Relaxed structures: Fm-3m Al(111) on Fm-3m HfB12(110)

17 cells of Al(111) on 3 of HfB12(110), with [2-31] along [001]; the film is strained by +1.1% and −2.3% in the plane and +0.7% along its normal. The learned potential PET-MAD placed the film on the substrate, for up to three pairs of terminations. DFT then relaxed up to 6 Å on each side of the interface, with the rest of the substrate held and the rest of the film rigid, and the same atoms of each slab alone.

The interface (Al102B144Hf12), relaxed in r2SCAN+rVV10:
258
Lattice="0 7.3636 0 -15.6205 0 0 0 0 35.84" pbc="T T F"
B -11.033 2.184 6.627
B -5.826 2.184 6.627
B -0.619 2.184 6.627
B -14.662 2.848 6.584
B -9.456 2.848 6.584
B -4.249 2.848 6.584
B -14.655 4.519 6.579
B -9.448 4.519 6.579
B -4.241 4.519 6.579
B -11.014 5.2 6.618
B -5.807 5.2 6.618
B -0.6 5.2 6.618
B -13.451 7.362 6.584
B -8.244 7.362 6.584
B -3.037 7.362 6.584
B -12.064 0.953 6.988
B -6.857 0.953 6.988
B -1.65 0.953 6.988
B -12.062 6.418 6.976
B -6.855 6.418 6.976
B -1.648 6.418 6.976
B -13.835 1.474 7.249
B -8.628 1.474 7.249
B -3.421 1.474 7.249
B -10.793 3.688 7.321
B -5.586 3.688 7.321
B -0.379 3.688 7.321
B -13.825 5.884 7.259
B -8.618 5.884 7.259
B -3.411 5.884 7.259
B -14.652 7.361 7.944
B -9.445 7.361 7.944
B -4.239 7.361 7.944
B -11.142 7.361 8.12
B -5.936 7.361 8.12
B -0.729 7.361 8.12
Hf -12.999 3.681 8.385
Hf -7.792 3.681 8.385
Hf -2.585 3.681 8.385
B -12.117 1.242 8.948
B -6.91 1.242 8.948
B -1.703 1.242 8.948
B -12.12 6.12 8.945
B -6.913 6.12 8.945
B -1.706 6.12 8.945
B -13.875 1.273 9.012
B -8.668 1.273 9.012
B -3.461 1.273 9.012
B -10.512 3.683 9.018
B -5.306 3.683 9.018
B -0.099 3.683 9.018
B -13.873 6.088 9.015
B -8.666 6.088 9.015
B -3.459 6.088 9.015
B -13.017 -0.001 9.866
B -7.811 -0.001 9.866
B -2.604 -0.001 9.866
B -14.743 2.441 9.852
B -11.302 2.39 9.872
B -9.536 2.441 9.852
B -6.095 2.39 9.872
B -4.329 2.441 9.852
B -0.888 2.39 9.872
B -14.744 4.924 9.854
B -9.537 4.924 9.854
B -4.33 4.924 9.854
B -11.306 4.973 9.869
B -6.099 4.973 9.869
B -0.892 4.973 9.869
Hf -10.414 0 10.743
Hf -5.207 0 10.743
Hf 0 0 10.743
B -13.852 3.682 10.743
B -12.182 3.682 10.743
B -8.646 3.682 10.743
B -6.975 3.682 10.743
B -3.439 3.682 10.743
B -1.768 3.682 10.743
B -12.99 0.005 11.532
B -7.82 7.359 11.533
B -2.592 7.362 11.532
B -14.749 2.445 11.62
B -6.115 2.428 11.635
B -4.335 2.448 11.625
B -0.906 2.438 11.637
B -14.745 4.934 11.616
B -11.326 4.925 11.646
B -9.542 4.893 11.649
B -6.11 4.935 11.625
B -4.328 4.917 11.625
B -0.903 4.937 11.626
B -11.326 2.446 11.653
B -9.544 2.469 11.653
B -13.907 1.246 12.393
B -6.939 1.241 12.437
B -3.496 1.243 12.394
B -8.703 1.251 12.413
B -1.736 1.257 12.445
B -13.904 6.126 12.405
B -8.696 6.093 12.418
B -6.938 6.11 12.431
B -3.482 6.102 12.416
B -1.725 6.114 12.438
B -12.15 1.264 12.462
B -5.241 3.691 12.523
B -0.014 3.701 12.517
B -12.146 6.112 12.451
B -10.47 3.687 12.589
Hf -13.107 3.719 13.226
B -14.766 0.005 13.261
B -0.831 0.001 13.261
Hf -7.771 3.706 13.276
Hf -2.588 3.712 13.291
B -9.555 7.346 13.269
B -6.034 7.348 13.251
B -11.235 7.362 13.256
B -4.348 7.352 13.259
B -8.669 1.233 14.191
B -6.9 1.188 14.224
B -3.453 1.249 14.167
B -1.688 1.218 14.231
B -13.862 1.265 14.169
B -5.225 3.693 14.191
B -0.005 3.718 14.186
B -13.871 6.125 14.199
B -8.668 6.093 14.213
B -6.91 6.137 14.229
B -3.46 6.104 14.213
B -1.703 6.145 14.239
B -12.099 1.173 14.256
B -10.52 3.683 14.301
B -12.111 6.193 14.252
B -14.712 2.435 15.03
B -4.296 2.415 15.03
B -13.065 0.029 15.141
B -2.622 0.023 15.123
B -6.006 2.347 15.067
B -9.524 2.377 15.088
B -0.807 2.394 15.079
B -9.491 4.928 15.149
B -4.295 4.929 15.134
B -14.717 4.974 15.111
B -6.045 4.969 15.133
B -0.841 4.989 15.149
B -7.831 7.362 15.129
B -11.219 2.303 15.183
B -11.225 5.05 15.2
Hf -10.375 7.32 15.541
Hf -5.178 7.318 15.506
Hf -15.58 7.355 15.509
B -12.071 3.68 15.8
B -8.627 3.585 15.932
B -6.888 3.592 15.879
B -13.804 3.662 15.899
B -3.411 3.614 15.97
B -1.664 3.633 15.96
Al -5.044 2.593 17.094
Al -15.442 2.71 17.105
Al -8.069 0.112 17.326
Al -2.802 0.168 17.316
Al -13.08 0.321 17.327
Al -10.203 2.333 17.257
Al -6.507 5.21 17.349
Al -14.326 5.287 17.419
Al -11.641 5.416 17.443
Al -9.128 5.019 17.543
Al -1.303 5.262 17.476
Al -3.951 5.152 17.562
Al -12.744 2.957 17.817
Al -7.583 2.692 17.85
Al -2.422 2.779 17.862
Al -5.521 0.269 18.198
Al -0.286 0.413 18.171
Al -5.55 4.036 19.739
Al -11.902 0.471 19.903
Al -9.207 0.99 19.865
Al -15.595 4.815 19.894
Al -12.847 5.154 19.94
Al -7.374 6.257 19.906
Al -3.766 1.771 19.977
Al -11.01 3.056 19.962
Al -2.723 4.359 20.013
Al -10.169 5.716 19.985
Al -0.891 2.227 20.069
Al -13.831 2.621 20.14
Al -8.335 3.665 20.112
Al -1.832 6.971 20.09
Al -6.53 1.523 20.188
Al -4.505 6.484 20.204
Al -14.525 7.324 20.205
Al -7.626 0.352 22.354
Al -4.87 0.785 22.354
Al -2.113 1.218 22.354
Al -14.977 1.651 22.354
Al -12.221 2.085 22.354
Al -9.464 2.518 22.354
Al -6.708 2.951 22.354
Al -3.951 3.384 22.354
Al -1.194 3.817 22.354
Al -14.058 4.25 22.354
Al -11.302 4.684 22.354
Al -8.545 5.117 22.354
Al -5.789 5.55 22.354
Al -3.032 5.983 22.354
Al -0.276 6.416 22.354
Al -13.14 6.849 22.354
Al -10.383 7.282 22.354
Al -3.338 0.208 24.668
Al -0.582 0.641 24.668
Al -13.446 1.074 24.668
Al -10.689 1.507 24.668
Al -7.933 1.94 24.668
Al -5.176 2.373 24.668
Al -2.42 2.807 24.668
Al -15.284 3.24 24.668
Al -12.527 3.673 24.668
Al -9.77 4.106 24.668
Al -7.014 4.539 24.668
Al -4.257 4.972 24.668
Al -1.501 5.405 24.668
Al -14.365 5.839 24.668
Al -11.608 6.272 24.668
Al -8.852 6.705 24.668
Al -6.095 7.138 24.668
Al -14.691 0.053 26.974
Al -11.935 0.486 26.974
Al -9.178 0.919 26.974
Al -6.422 1.352 26.974
Al -3.665 1.785 26.974
Al -0.909 2.218 26.974
Al -13.772 2.651 26.974
Al -11.016 3.085 26.974
Al -8.259 3.518 26.974
Al -5.503 3.951 26.974
Al -2.746 4.384 26.974
Al -15.61 4.817 26.974
Al -12.854 5.25 26.974
Al -10.097 5.684 26.974
Al -7.341 6.117 26.974
Al -4.584 6.55 26.974
Al -1.827 6.983 26.974
Al -7.664 0.331 29.302
Al -4.908 0.764 29.302
Al -2.151 1.197 29.302
Al -15.015 1.631 29.302
Al -12.259 2.064 29.302
Al -9.502 2.497 29.302
Al -6.746 2.93 29.302
Al -3.989 3.363 29.302
Al -1.232 3.796 29.302
Al -14.096 4.229 29.302
Al -11.34 4.662 29.302
Al -8.583 5.096 29.302
Al -5.827 5.529 29.302
Al -3.07 5.962 29.302
Al -0.314 6.395 29.302
Al -13.178 6.828 29.302
Al -10.421 7.262 29.302

The strained slab of Fm-3m Al(111) alone (Al102), relaxed in r2SCAN+rVV10:
102
Lattice="0 7.3636 0 -15.6205 0 0 0 0 25.6" pbc="T T F"
Al -3.268 0.156 7.046
Al -0.511 0.589 7.046
Al -13.375 1.022 7.046
Al -10.619 1.455 7.046
Al -7.862 1.888 7.046
Al -5.106 2.321 7.046
Al -2.349 2.755 7.046
Al -15.213 3.188 7.046
Al -12.456 3.621 7.046
Al -9.7 4.054 7.046
Al -6.943 4.487 7.046
Al -4.187 4.92 7.046
Al -1.43 5.354 7.046
Al -14.294 5.787 7.046
Al -11.538 6.22 7.046
Al -8.781 6.653 7.046
Al -6.024 7.086 7.046
Al -14.606 0.016 9.344
Al -11.85 0.449 9.344
Al -9.093 0.882 9.344
Al -6.337 1.316 9.344
Al -3.58 1.749 9.344
Al -0.824 2.182 9.344
Al -13.687 2.615 9.344
Al -10.931 3.048 9.344
Al -8.174 3.481 9.344
Al -5.418 3.914 9.344
Al -2.661 4.348 9.344
Al -15.525 4.781 9.344
Al -12.769 5.214 9.344
Al -10.012 5.647 9.344
Al -7.256 6.08 9.344
Al -4.499 6.513 9.344
Al -1.742 6.947 9.344
Al -7.577 0.302 11.644
Al -4.82 0.735 11.644
Al -2.063 1.168 11.644
Al -14.928 1.601 11.644
Al -12.171 2.034 11.644
Al -9.414 2.468 11.644
Al -6.658 2.901 11.644
Al -3.901 3.334 11.644
Al -1.145 3.767 11.644
Al -14.009 4.2 11.644
Al -11.252 4.633 11.644
Al -8.495 5.066 11.644
Al -5.739 5.5 11.644
Al -2.982 5.933 11.644
Al -0.226 6.366 11.644
Al -13.09 6.799 11.644
Al -10.333 7.232 11.644
Al -3.289 0.157 13.957
Al -0.532 0.591 13.957
Al -13.396 1.024 13.957
Al -10.639 1.457 13.957
Al -7.883 1.89 13.957
Al -5.126 2.323 13.957
Al -2.37 2.756 13.957
Al -15.234 3.19 13.957
Al -12.477 3.623 13.957
Al -9.721 4.056 13.957
Al -6.964 4.489 13.957
Al -4.207 4.922 13.957
Al -1.451 5.355 13.957
Al -14.315 5.788 13.957
Al -11.558 6.221 13.957
Al -8.802 6.655 13.957
Al -6.045 7.088 13.957
Al -14.642 0.002 16.264
Al -11.885 0.436 16.264
Al -9.128 0.869 16.264
Al -6.372 1.302 16.264
Al -3.615 1.735 16.264
Al -0.859 2.168 16.264
Al -13.723 2.601 16.264
Al -10.966 3.034 16.264
Al -8.21 3.468 16.264
Al -5.453 3.901 16.264
Al -2.696 4.334 16.264
Al -15.56 4.767 16.264
Al -12.804 5.2 16.264
Al -10.047 5.633 16.264
Al -7.291 6.067 16.264
Al -4.534 6.5 16.264
Al -1.778 6.933 16.264
Al -7.615 0.281 18.591
Al -4.858 0.714 18.591
Al -2.101 1.147 18.591
Al -14.965 1.58 18.591
Al -12.209 2.013 18.591
Al -9.452 2.447 18.591
Al -6.696 2.88 18.591
Al -3.939 3.313 18.591
Al -1.183 3.746 18.591
Al -14.047 4.179 18.591
Al -11.29 4.612 18.591
Al -8.533 5.045 18.591
Al -5.777 5.479 18.591
Al -3.02 5.912 18.591
Al -0.264 6.345 18.591
Al -13.128 6.778 18.591
Al -10.371 7.211 18.591

The interface (Al102B144Hf12), relaxed in r2SCAN+rVV10:
258
Lattice="0 7.3636 0 -15.6205 0 0 0 0 35.84" pbc="T T F"
B -13.879 3.676 6.734
B -12.137 3.676 6.735
B -8.672 3.676 6.734
B -6.93 3.676 6.735
B -3.465 3.676 6.734
B -1.723 3.676 6.735
Hf -15.611 7.362 6.767
Hf -10.405 7.362 6.767
Hf -5.198 7.362 6.767
B -14.785 2.297 7.01
B -11.239 2.289 7.007
B -9.578 2.297 7.01
B -6.032 2.289 7.007
B -4.372 2.297 7.01
B -0.825 2.289 7.007
B -14.783 5.055 7.029
B -11.24 5.064 7.022
B -9.576 5.055 7.029
B -6.033 5.064 7.022
B -4.369 5.055 7.029
B -0.826 5.064 7.022
B -13.024 0.001 7.115
B -7.818 0.001 7.115
B -2.611 0.001 7.115
B -10.421 3.675 7.883
B -5.214 3.675 7.883
B -0.007 3.675 7.883
B -13.902 1.183 7.977
B -12.122 1.168 7.971
B -8.696 1.183 7.977
B -6.915 1.168 7.971
B -3.489 1.183 7.977
B -1.708 1.168 7.971
B -13.902 6.181 7.981
B -12.12 6.196 7.974
B -8.696 6.181 7.981
B -6.914 6.196 7.974
B -3.489 6.181 7.981
B -1.707 6.196 7.974
B -14.776 0.002 9.007
B -11.251 0.002 9.008
B -9.569 0.002 9.007
B -6.044 0.002 9.008
B -4.362 0.002 9.007
B -0.837 0.002 9.008
Hf -13.015 3.687 9.129
Hf -7.808 3.687 9.129
Hf -2.601 3.687 9.129
B -10.414 3.682 9.632
B -5.207 3.682 9.632
B 0 3.682 9.632
B -13.886 1.29 9.767
B -12.145 1.29 9.763
B -8.68 1.29 9.767
B -6.938 1.29 9.763
B -3.473 1.29 9.767
B -1.732 1.29 9.763
B -13.885 6.077 9.768
B -12.145 6.078 9.765
B -8.678 6.077 9.768
B -6.938 6.078 9.765
B -3.471 6.077 9.768
B -1.732 6.078 9.765
B -13.015 0.002 10.641
B -7.808 0.002 10.641
B -2.601 0.002 10.641
B -14.738 2.461 10.587
B -11.294 2.459 10.588
B -9.531 2.461 10.587
B -6.087 2.459 10.588
B -4.325 2.461 10.587
B -0.88 2.459 10.588
B -14.738 4.905 10.587
B -11.295 4.905 10.586
B -9.532 4.905 10.587
B -6.088 4.905 10.586
B -4.325 4.905 10.587
B -0.881 4.905 10.586
Hf -0.02 0.001 11.317
Hf -10.326 7.36 11.352
Hf -5.278 7.356 11.372
B -13.887 3.68 11.525
B -12.21 3.679 11.483
B -8.658 3.68 11.509
B -6.961 3.681 11.511
B -3.413 3.689 11.495
B -1.737 3.687 11.525
B -14.75 2.338 12.316
B -0.87 2.353 12.321
B -14.754 5.028 12.312
B -0.876 5.022 12.327
B -7.825 7.36 12.327
B -12.856 -0.001 12.366
B -2.706 0.02 12.362
B -9.577 2.443 12.402
B -11.367 2.457 12.423
B -6.017 2.45 12.386
B -4.237 2.472 12.439
B -11.386 4.89 12.43
B -9.6 4.912 12.379
B -6.037 4.916 12.4
B -4.253 4.923 12.425
B -6.912 1.256 13.137
B -15.613 3.682 13.086
B -14 1.061 13.167
B -1.615 1.101 13.188
B -8.666 1.287 13.213
B -8.705 6.082 13.16
B -6.937 6.086 13.19
B -14.009 6.31 13.152
B -1.625 6.289 13.196
B -10.482 3.673 13.328
B -5.126 3.697 13.348
B -12.265 1.333 13.383
B -3.354 1.341 13.392
B -12.287 6.014 13.393
B -3.38 6.073 13.366
Hf -13.177 3.667 13.789
Hf -2.449 3.713 13.793
Hf -7.818 3.694 13.858
B -11.248 7.358 13.93
B -4.4 0.024 14.003
B -9.557 7.357 14.044
B -6.088 0.006 14.082
B -0.868 0.02 14.513
B -14.738 7.355 14.495
B -15.611 3.681 14.711
B -13.701 5.915 14.845
B -13.734 1.417 14.88
B -6.971 1.371 14.888
B -1.884 1.467 14.897
B -1.863 5.949 14.918
B -8.703 5.982 14.915
B -8.731 1.294 15.011
B -10.709 3.664 15.023
B -6.927 6.014 14.973
B -4.9 3.716 15.07
B -12.007 0.942 15.17
B -3.616 1.016 15.182
B -11.987 6.382 15.159
B -3.608 6.403 15.174
B -14.607 4.641 15.629
B -14.646 2.711 15.713
B -6.184 2.685 15.74
B -0.986 2.767 15.735
B -0.905 4.69 15.698
B -2.255 0.026 15.828
B -9.47 2.656 15.812
B -9.407 4.592 15.764
B -6.234 4.628 15.813
B -13.366 7.342 15.771
B -7.807 7.319 15.769
B -11.212 2.261 15.988
B -4.493 2.275 16.014
B -11.045 5.155 15.955
B -4.548 5.201 15.984
Al -13.073 2.894 17.386
Al -7.637 3.677 17.39
Al -6.559 6.221 17.421
Al -2.874 1.778 17.509
Al -9.459 5.952 17.547
Al -8.466 1.098 17.581
Al -5.72 1.421 17.636
Al -3.854 6.512 17.633
Al -11.255 0.742 17.663
Al -0.107 2.215 17.711
Al -4.551 3.894 17.698
Al -1.89 4.353 17.651
Al -14.899 5.004 17.722
Al -1.117 7.046 17.732
Al -13.981 0.175 17.815
Al -10.379 3.341 17.763
Al -12.155 5.477 17.793
Al -7.798 5.262 19.783
Al -9.598 0.078 19.937
Al -6.909 0.47 19.903
Al -4.111 0.875 19.897
Al -1.379 1.281 19.949
Al -14.189 1.765 19.946
Al -8.709 2.681 19.894
Al -5.962 3.074 19.875
Al -0.406 3.883 19.911
Al -13.277 4.311 19.928
Al -5.071 5.642 19.923
Al -2.289 6.057 19.938
Al -11.449 2.2 19.982
Al -3.156 3.449 19.958
Al -10.532 4.857 19.965
Al -15.125 6.497 20.031
Al -12.373 6.982 19.994
Al -2.571 0.318 22.244
Al -15.434 0.751 22.244
Al -12.678 1.184 22.244
Al -9.921 1.617 22.244
Al -7.165 2.05 22.244
Al -4.408 2.484 22.244
Al -1.652 2.917 22.244
Al -14.516 3.35 22.244
Al -11.759 3.783 22.244
Al -9.002 4.216 22.244
Al -6.246 4.649 22.244
Al -3.489 5.083 22.244
Al -0.733 5.516 22.244
Al -13.597 5.949 22.244
Al -10.84 6.382 22.244
Al -8.084 6.815 22.244
Al -5.327 7.248 22.244
Al -13.903 0.174 24.557
Al -11.146 0.607 24.557
Al -8.39 1.04 24.557
Al -5.633 1.473 24.557
Al -2.877 1.906 24.557
Al -0.12 2.339 24.557
Al -12.984 2.772 24.557
Al -10.228 3.206 24.557
Al -7.471 3.639 24.557
Al -4.714 4.072 24.557
Al -1.958 4.505 24.557
Al -14.822 4.938 24.557
Al -12.065 5.371 24.557
Al -9.309 5.805 24.557
Al -6.552 6.238 24.557
Al -3.796 6.671 24.557
Al -1.039 7.104 24.557
Al -9.635 0.018 26.863
Al -6.879 0.452 26.863
Al -4.122 0.885 26.863
Al -1.366 1.318 26.863
Al -14.23 1.751 26.863
Al -11.473 2.184 26.863
Al -8.716 2.617 26.863
Al -5.96 3.051 26.863
Al -3.203 3.484 26.863
Al -0.447 3.917 26.863
Al -13.311 4.35 26.863
Al -10.554 4.783 26.863
Al -7.798 5.216 26.863
Al -5.041 5.649 26.863
Al -2.285 6.083 26.863
Al -15.148 6.516 26.863
Al -12.392 6.949 26.863
Al -2.608 0.297 29.191
Al -15.472 0.73 29.191
Al -12.716 1.163 29.191
Al -9.959 1.596 29.191
Al -7.203 2.03 29.191
Al -4.446 2.463 29.191
Al -1.69 2.896 29.191
Al -14.554 3.329 29.191
Al -11.797 3.762 29.191
Al -9.04 4.195 29.191
Al -6.284 4.629 29.191
Al -3.527 5.062 29.191
Al -0.771 5.495 29.191
Al -13.635 5.928 29.191
Al -10.878 6.361 29.191
Al -8.122 6.794 29.191
Al -5.365 7.227 29.191

The interface (Al102B144Hf12), relaxed in r2SCAN+rVV10:
258
Lattice="0 7.3636 0 -15.6205 0 0 0 0 38.4" pbc="T T F"
B -11.571 2.258 7.661
B -6.364 2.258 7.661
B -1.158 2.258 7.661
B -11.573 5.118 7.666
B -6.366 5.118 7.666
B -1.159 5.118 7.666
B -10.921 3.687 7.916
B -5.714 3.687 7.916
B -0.507 3.687 7.916
B -12.326 0.945 8.227
B -7.119 0.945 8.227
B -1.912 0.945 8.227
B -12.336 6.425 8.23
B -7.129 6.425 8.23
B -1.922 6.425 8.23
B -11.036 0 9.028
B -5.829 0 9.028
B -0.622 0 9.028
B -14.529 0.001 9.151
B -9.322 0.001 9.151
B -4.115 0.001 9.151
Hf -12.837 3.685 9.361
Hf -7.63 3.685 9.361
Hf -2.423 3.685 9.361
B -13.651 1.356 9.594
B -8.444 1.356 9.594
B -3.237 1.356 9.594
B -10.45 3.684 9.633
B -5.244 3.684 9.633
B -0.037 3.684 9.633
B -13.65 6.011 9.597
B -8.443 6.011 9.597
B -3.236 6.011 9.597
B -11.996 1.178 9.948
B -6.789 1.178 9.948
B -1.582 1.178 9.948
B -11.997 6.188 9.949
B -6.79 6.188 9.949
B -1.583 6.188 9.949
B -14.597 2.576 10.511
B -9.39 2.576 10.511
B -4.183 2.576 10.511
B -14.596 4.787 10.511
B -9.389 4.787 10.511
B -4.182 4.787 10.511
B -13.197 0.002 10.676
B -7.99 0.002 10.676
B -2.783 0.002 10.676
B -11.164 2.408 10.723
B -5.957 2.408 10.723
B -0.75 2.408 10.723
B -11.164 4.958 10.721
B -5.958 4.958 10.721
B -0.751 4.958 10.721
B -13.77 3.682 11.62
B -12.088 3.684 11.618
B -8.563 3.682 11.62
B -6.881 3.684 11.618
B -3.356 3.682 11.62
B -1.674 3.684 11.618
Hf -10.521 0.002 11.748
Hf -5.314 0.002 11.748
Hf -0.107 0.002 11.748
B -13.08 0 12.369
B -7.873 0 12.369
B -2.666 0 12.369
B -14.724 2.409 12.367
B -9.517 2.409 12.367
B -4.311 2.409 12.367
B -14.723 4.954 12.367
B -9.516 4.954 12.367
B -4.309 4.954 12.367
B -11.257 2.417 12.468
B -6.05 2.417 12.468
B -0.843 2.417 12.468
B -11.257 4.946 12.466
B -6.05 4.946 12.466
B -0.843 4.946 12.466
B -12.153 1.236 13.207
B -6.964 1.23 13.245
B -1.734 1.202 13.188
B -8.757 6.145 13.194
B -6.978 6.109 13.225
B -8.738 1.239 13.255
B -13.931 1.253 13.292
B -15.544 3.689 13.311
B -10.355 3.678 13.306
B -13.943 6.141 13.261
B -12.153 6.136 13.253
B -3.509 6.107 13.334
B -1.737 6.13 13.287
B -3.475 1.277 13.392
B -5.076 3.674 13.385
Hf -2.424 3.728 13.906
Hf -7.838 3.661 13.989
Hf -12.957 3.754 13.975
B -9.63 7.359 14.136
B -14.841 0.004 14.181
B -11.31 0.026 14.164
B -6.133 7.334 14.161
B -4.453 7.333 14.17
B -0.927 0.019 14.265
B -12.252 1.381 14.942
B -1.943 1.408 14.853
B -8.757 6.024 14.922
B -8.791 1.259 15.036
B -7.039 1.264 15.036
B -15.482 3.698 14.985
B -10.409 3.669 14.973
B -7.022 5.999 14.988
B -12.139 6.099 15.047
B -13.984 1.247 15.093
B -4.915 3.638 15.137
B -1.777 6.044 15.087
B -13.889 6.137 15.06
B -3.631 0.971 15.302
B -3.575 6.371 15.328
B -1.013 2.598 15.642
B -11.444 2.604 15.812
B -9.512 4.824 15.816
B -9.61 2.431 15.948
B -6.199 2.495 15.868
B -6.196 4.748 15.854
B -14.694 4.921 15.914
B -11.328 4.869 15.905
B -0.887 4.852 15.921
B -7.93 7.28 15.895
B -12.951 0.066 15.956
B -2.313 0.095 16.038
B -14.923 2.349 16.027
B -4.502 2.199 16.203
B -4.479 5.065 16.189
Hf -10.43 7.334 16.439
B -3.504 3.632 16.547
Hf -15.477 7.256 16.535
Hf -5.642 7.271 16.529
B -1.818 3.617 16.796
B -8.713 3.622 17.032
B -6.953 3.588 17.074
B -13.928 3.741 17.114
B -12.172 3.754 17.071
B -0.834 2.123 17.259
B -12.538 0.624 17.542
B -11.49 2.109 17.5
B -5.848 2.167 17.513
B -5.86 5.001 17.513
B -9.322 5.262 17.479
B -8.339 6.741 17.491
B -1.788 0.662 17.618
B -14.938 5.136 17.616
B -9.692 2.243 17.699
B -1.047 4.832 17.73
B -11.126 5.148 17.674
B -14.813 2.348 17.753
B -4.205 2.718 17.876
B -4.257 4.499 17.854
Al -2.54 3.901 19.09
Al -7.246 5.754 19.086
Al -1.62 6.41 19.124
Al -8.993 0.489 19.208
Al -3.297 1.206 19.178
Al -13.374 1.77 19.243
Al -8.145 2.969 19.161
Al -12.597 4.461 19.221
Al -14.349 6.588 19.224
Al -11.668 6.963 19.241
Al -6.214 0.891 19.283
Al -0.506 1.401 19.289
Al -5.605 3.574 19.282
Al -15.286 3.942 19.307
Al -4.403 6.089 19.312
Al -9.897 4.977 19.525
Al -10.799 2.445 19.57
Al -3.724 2.842 21.546
Al -0.983 3.172 21.507
Al -2.79 5.406 21.538
Al -0.056 5.761 21.495
Al -4.63 0.289 21.582
Al -1.887 0.617 21.578
Al -14.707 0.979 21.58
Al -11.984 1.375 21.644
Al -9.191 1.898 21.637
Al -6.466 2.382 21.564
Al -13.816 3.567 21.563
Al -8.248 4.517 21.567
Al -5.545 5.031 21.558
Al -12.895 6.164 21.566
Al -10.123 6.654 21.574
Al -7.381 7.127 21.559
Al -11.074 4.048 21.691
Al -0.336 0.033 23.894
Al -13.2 0.467 23.894
Al -10.443 0.9 23.894
Al -7.687 1.333 23.894
Al -4.93 1.766 23.894
Al -2.174 2.199 23.894
Al -15.038 2.632 23.894
Al -12.281 3.065 23.894
Al -9.524 3.499 23.894
Al -6.768 3.932 23.894
Al -4.011 4.365 23.894
Al -1.255 4.798 23.894
Al -14.119 5.231 23.894
Al -11.362 5.664 23.894
Al -8.606 6.098 23.894
Al -5.849 6.531 23.894
Al -3.092 6.964 23.894
Al -8.912 0.322 26.207
Al -6.155 0.755 26.207
Al -3.399 1.188 26.207
Al -0.642 1.622 26.207
Al -13.506 2.055 26.207
Al -10.75 2.488 26.207
Al -7.993 2.921 26.207
Al -5.236 3.354 26.207
Al -2.48 3.787 26.207
Al -15.344 4.221 26.207
Al -12.587 4.654 26.207
Al -9.831 5.087 26.207
Al -7.074 5.52 26.207
Al -4.318 5.953 26.207
Al -1.561 6.386 26.207
Al -14.425 6.819 26.207
Al -11.668 7.253 26.207
Al -4.644 0.167 28.514
Al -1.888 0.6 28.514
Al -14.752 1.033 28.514
Al -11.995 1.467 28.514
Al -9.239 1.9 28.514
Al -6.482 2.333 28.514
Al -3.725 2.766 28.514
Al -0.969 3.199 28.514
Al -13.833 3.632 28.514
Al -11.076 4.066 28.514
Al -8.32 4.499 28.514
Al -5.563 4.932 28.514
Al -2.807 5.365 28.514
Al -0.05 5.798 28.514
Al -12.914 6.231 28.514
Al -10.157 6.664 28.514
Al -7.401 7.098 28.514
Al -0.374 0.012 30.841
Al -13.238 0.446 30.841
Al -10.481 0.879 30.841
Al -7.725 1.312 30.841
Al -4.968 1.745 30.841
Al -2.212 2.178 30.841
Al -15.076 2.611 30.841
Al -12.319 3.045 30.841
Al -9.562 3.478 30.841
Al -6.806 3.911 30.841
Al -4.049 4.344 30.841
Al -1.293 4.777 30.841
Al -14.157 5.21 30.841
Al -11.4 5.643 30.841
Al -8.644 6.077 30.841
Al -5.887 6.51 30.841
Al -3.131 6.943 30.841
